Relaxed crystal structures

CuAlP2Se6 (R3), relaxed in HSE06+D3:
{"group": "R3", "cell": {"a": 6.152, "c": 19.207}, "sites": [["Cu", "3a", 0, 0, 0], ["Al", "3a", 0, 0, 0.3379], ["P", "3a", 0, 0, 0.6127], ["P", "3a", 0, 0, 0.7264], ["Se", "9b", 0.0159, 0.346, 0.0888], ["Se", "9b", 0.02, 0.6684, 0.918]]}

AgAlP2Se6 (C2), relaxed in HSE06+D3:
{"group": "C2", "cell": {"a": 6.258, "b": 10.859, "c": 6.839, "beta": 107.02}, "sites": [["Ag", "2a", 0, 0, 0], ["Al", "2a", 0, 0.6654, 0], ["P", "4c", 0.0535, 0.3334, 0.1682], ["Se", "4c", 0.2205, 0.5099, 0.2622], ["Se", "4c", 0.2223, 0.6749, 0.7435], ["Se", "4c", 0.2467, 0.8139, 0.2577]]}

CdPSe2S (C2/m), relaxed in HSE06+D3:
{"group": "C2/m", "cell": {"a": 6.282, "b": 11.132, "c": 6.799, "beta": 106.19}, "sites": [["Cd", "4g", 0, 0.1678, 0], ["P", "4i", 0.4567, 0, 0.8295], ["Se", "8j", 0.241, 0.3394, 0.2744], ["S", "4i", 0.2562, 0, 0.248]]}

ZnPSeS2 (C2/m), relaxed in HSE06+D3:
{"group": "C2/m", "cell": {"a": 6.049, "b": 10.303, "c": 6.732, "beta": 107.21}, "sites": [["Zn", "4g", 0, 0.1697, 0], ["P", "4i", 0.4366, 0, 0.8302], ["Se", "4i", 0.2481, 0, 0.263], ["S", "8j", 0.2473, 0.3343, 0.2463]]}

MgPSe2S (C2/m), relaxed in HSE06+D3:
{"group": "C2/m", "cell": {"a": 6.138, "b": 10.847, "c": 6.771, "beta": 106.06}, "sites": [["Mg", "4g", 0, 0.1646, 0], ["P", "4i", 0.4573, 0, 0.8319], ["Se", "8j", 0.243, 0.3343, 0.2658], ["S", "4i", 0.2439, 0, 0.2401]]}

LiInP2Se6 (C2), relaxed in HSE06+D3:
{"group": "C2", "cell": {"a": 6.305, "b": 10.937, "c": 6.908, "beta": 107.2}, "sites": [["Li", "2a", 0, 0, 0], ["In", "2a", 0, 0.665, 0], ["P", "4c", 0.0541, 0.3321, 0.1677], ["Se", "4c", 0.2449, 0.1652, 0.2612], ["Se", "4c", 0.2544, 0.496, 0.2613], ["Se", "4c", 0.2517, 0.8359, 0.2584]]}
